Relaxed crystal structures

HoRhGe2 (Immm), relaxed in r2SCAN:
{"group": "Immm", "cell": {"a": 4.247, "b": 8.831, "c": 15.843}, "sites": [["Ho", "4g", 0, 0.2353, 0], ["Ho", "4i", 0, 0, 0.2059], ["Rh", "8l", 0, 0.2484, 0.3538], ["Ge", "4i", 0, 0, 0.4215], ["Ge", "4j", 0.5, 0, 0.0774], ["Ge", "8l", 0, 0.3468, 0.1986]]}

MgRhIn2 (Fm-3m), relaxed in r2SCAN:
{"group": "Fm-3m", "cell": {"a": 6.63}, "sites": [["Rh", "4a", 0, 0, 0], ["Mg", "4b", 0.5, 0.5, 0.5], ["In", "8c", 0.25, 0.25, 0.25]]}

Mg2RhAg (Fm-3m), relaxed in PBEsol:
{"group": "Fm-3m", "cell": {"a": 6.334}, "sites": [["Rh", "4a", 0, 0, 0], ["Ag", "4b", 0.5, 0.5, 0.5], ["Mg", "8c", 0.25, 0.25, 0.25]]}

Sr2RhCd (Fm-3m), relaxed in r2SCAN:
{"group": "Fm-3m", "cell": {"a": 7.587}, "sites": [["Rh", "4a", 0, 0, 0], ["Cd", "4b", 0.5, 0.5, 0.5], ["Sr", "8c", 0.25, 0.25, 0.25]]}

Sr2RhCd (P21/m), relaxed in r2SCAN:
{"group": "P2_1/m", "cell": {"a": 6.44, "b": 4.45, "c": 8.943, "beta": 110.51}, "sites": [["Sr", "2e", 0.1831, 0.25, 0.4143], ["Sr", "2e", 0.7327, 0.25, 0.9442], ["Rh", "2e", 0.1626, 0.25, 0.7801], ["Cd", "2e", 0.6393, 0.25, 0.2825]]}

Y2RhAg (Fm-3m), relaxed in PBEsol:
{"group": "Fm-3m", "cell": {"a": 6.957}, "sites": [["Rh", "4a", 0, 0, 0], ["Ag", "4b", 0.5, 0.5, 0.5], ["Y", "8c", 0.25, 0.25, 0.25]]}

RhPdAl2 (Fm-3m), relaxed in PBEsol:
{"group": "Fm-3m", "cell": {"a": 6.02}, "sites": [["Rh", "4a", 0, 0, 0], ["Pd", "4b", 0.5, 0.5, 0.5], ["Al", "8c", 0.25, 0.25, 0.25]]}

RhPdBe2 (Fm-3m), relaxed in PBEsol:
{"group": "Fm-3m", "cell": {"a": 5.538}, "sites": [["Rh", "4a", 0, 0, 0], ["Pd", "4b", 0.5, 0.5, 0.5], ["Be", "8c", 0.25, 0.25, 0.25]]}

Ba2RhCd (P21/m), relaxed in r2SCAN:
{"group": "P2_1/m", "cell": {"a": 6.907, "b": 4.519, "c": 9.541, "beta": 112.87}, "sites": [["Ba", "2e", 0.1761, 0.25, 0.407], ["Ba", "2e", 0.7268, 0.25, 0.9557], ["Rh", "2e", 0.1801, 0.25, 0.7767], ["Cd", "2e", 0.6382, 0.25, 0.2858]]}

RhPtAl2 (Fm-3m), relaxed in PBEsol:
{"group": "Fm-3m", "cell": {"a": 6.034}, "sites": [["Rh", "4a", 0, 0, 0], ["Pt", "4b", 0.5, 0.5, 0.5], ["Al", "8c", 0.25, 0.25, 0.25]]}
